Relaxed structures: F-43m ZnSe(110) on F-43m VFeSb(110)

1 cell of ZnSe(110) on 1 of VFeSb(110), with [1-10] along [1-10]; the film is strained by +1.7% and +1.7% in the plane and −1.0% along its normal. The learned potential PET-MAD placed the film on the substrate, for up to three pairs of terminations. DFT then relaxed up to 6 Å on each side of the interface, with the rest of the substrate held and the rest of the film rigid, and the same atoms of each slab alone.

The interface (11 Fe, 11 Sb, 10 Se, 11 V and 10 Zn atoms), relaxed in r2SCAN+rVV10:
53
Lattice="4.0576 0 0 0 5.7383 0 0 0 53.76" pbc="T T F"
Sb 4.057 2.68 6.66
Fe 2.029 4.205 7.087
V 4.056 5.588 7.085
V 2.029 2.849 8.785
Fe 4.056 1.352 8.865
Sb 2.027 5.712 8.997
Sb 4.056 2.826 10.885
Fe 2.026 4.268 10.999
V 0.001 5.696 10.981
Sb 2.029 0 12.961
Fe 0 1.435 12.961
V 2.029 2.869 12.961
V 0 0 14.99
Sb 0 2.869 14.99
Fe 2.029 4.304 14.99
Sb 2.029 0 17.019
Fe 0 1.435 17.019
V 2.029 2.869 17.019
V 0 0 19.048
Sb 0 2.869 19.048
Fe 2.029 4.304 19.048
Sb 2.029 0 21.077
Fe 0 1.435 21.077
V 2.029 2.869 21.077
Sb 0.001 2.851 23.126
Fe 2.029 4.294 23.084
V 0.001 5.721 23.082
Sb 2.03 0.019 25.077
Fe 0.001 1.407 25.168
V 2.03 2.882 25.178
Fe 2.03 4.332 27.042
V 0.002 5.679 27.124
Sb 0.002 2.83 27.206
Se 2.034 5.492 29.125
Zn 0.007 1.321 29.335
Zn 2.038 4.08 31.13
Se 0.009 2.685 31.275
Se 2.04 5.516 33.149
Zn 0.011 1.168 33.207
Se 0.012 2.66 35.145
Zn 2.041 4.072 35.145
Zn 0.012 1.202 37.119
Se 2.041 5.529 37.119
Se 0.012 2.66 39.094
Zn 2.041 4.072 39.094
Zn 0.012 1.202 41.069
Se 2.041 5.529 41.069
Zn 2.043 4.063 43.019
Se 0.013 2.643 43.057
Se 2.041 5.529 45.006
Zn 0.015 1.206 45.083
Zn 2.039 3.655 46.505
Se 0.011 2.544 47.117

The strained slab of F-43m ZnSe(110) alone (10 Se and 10 Zn atoms), relaxed in r2SCAN+rVV10:
20
Lattice="4.0576 0 0 0 5.7383 0 0 0 32" pbc="T T F"
Se 2.044 5.368 6.99
Zn 0.014 0.741 7.602
Zn 2.048 4.03 9.023
Se 0.017 2.615 9.101
Zn 0.019 1.148 11.086
Se 2.046 5.467 11.051
Se 0.016 2.616 13.037
Zn 2.045 4.027 13.038
Zn 0.017 1.158 15.012
Se 2.045 5.485 15.012
Se 0.016 2.616 16.987
Zn 2.045 4.027 16.987
Zn 0.017 1.158 18.962
Se 2.045 5.485 18.962
Zn 2.048 4.019 20.912
Se 0.017 2.599 20.95
Se 2.046 5.485 22.899
Zn 0.019 1.161 22.976
Zn 2.043 3.611 24.398
Se 0.016 2.499 25.01
